Relaxed point defects in Th10Pt8Sn5 (I4/mcm)

Each is one defect in a periodic cell, named by the atoms that it adds and removes. Nearby atoms may have rearranged, and its site needn't be the most stable one. Unless it was free, the lattice is the bulk crystal's, which may come from another functional.

One interstitial H atom (HPt16Sn10Th20), relaxed in r2SCAN with the lattice free:
47
Lattice="-7.9202 0 0 -7.9202 -7.9202 0 19.8005 19.8005 18.5126" pbc="T T T"
Th -13.261 -6.539 0.003
Th -2.583 -1.377 0.003
Pt -6.905 -4.975 1.921
Sn -3.962 -3.958 1.917
Pt -8.939 -2.941 1.921
Pt -4.978 -1.014 1.92
Sn -0.002 0.002 1.917
Pt -2.945 1.019 1.92
Th -6.543 -2.579 3.831
Th -2.588 -1.372 3.838
Th -5.336 1.376 3.838
Th -1.381 2.583 3.831
Pt -4.985 -1.021 5.795
Sn -0.002 0.002 5.77
Pt -2.938 1.026 5.795
Pt 1.024 2.937 5.775
Sn 3.958 3.962 5.77
Pt -1.027 4.988 5.775
Th -1.321 2.643 7.613
Th 1.317 5.281 7.613
Th -5.284 1.324 7.658
Th 5.28 6.6 7.658
Sn 3.958 3.962 9.255
H 3.958 7.922 9.255
Sn 7.918 7.922 9.255
Th -1.321 5.281 10.898
Th 2.636 6.6 10.852
Th 5.28 9.244 10.852
Th 9.238 10.563 10.898
Pt 4.982 6.899 12.715
Sn 7.918 7.922 12.741
Pt 2.935 8.946 12.715
Pt 6.893 10.857 12.736
Sn 11.878 11.882 12.741
Pt 8.944 12.908 12.736
Th 5.332 9.296 14.672
Th 9.297 10.504 14.68
Th 6.54 13.261 14.68
Th 10.504 14.468 14.672
Pt 6.902 10.866 16.589
Sn 11.878 11.882 16.594
Pt 8.935 12.899 16.589
Pt 12.895 14.826 16.591
Sn 15.839 15.842 16.594
Pt 10.862 16.859 16.591
Th 10.5 14.464 18.507
Th 13.257 17.221 18.507
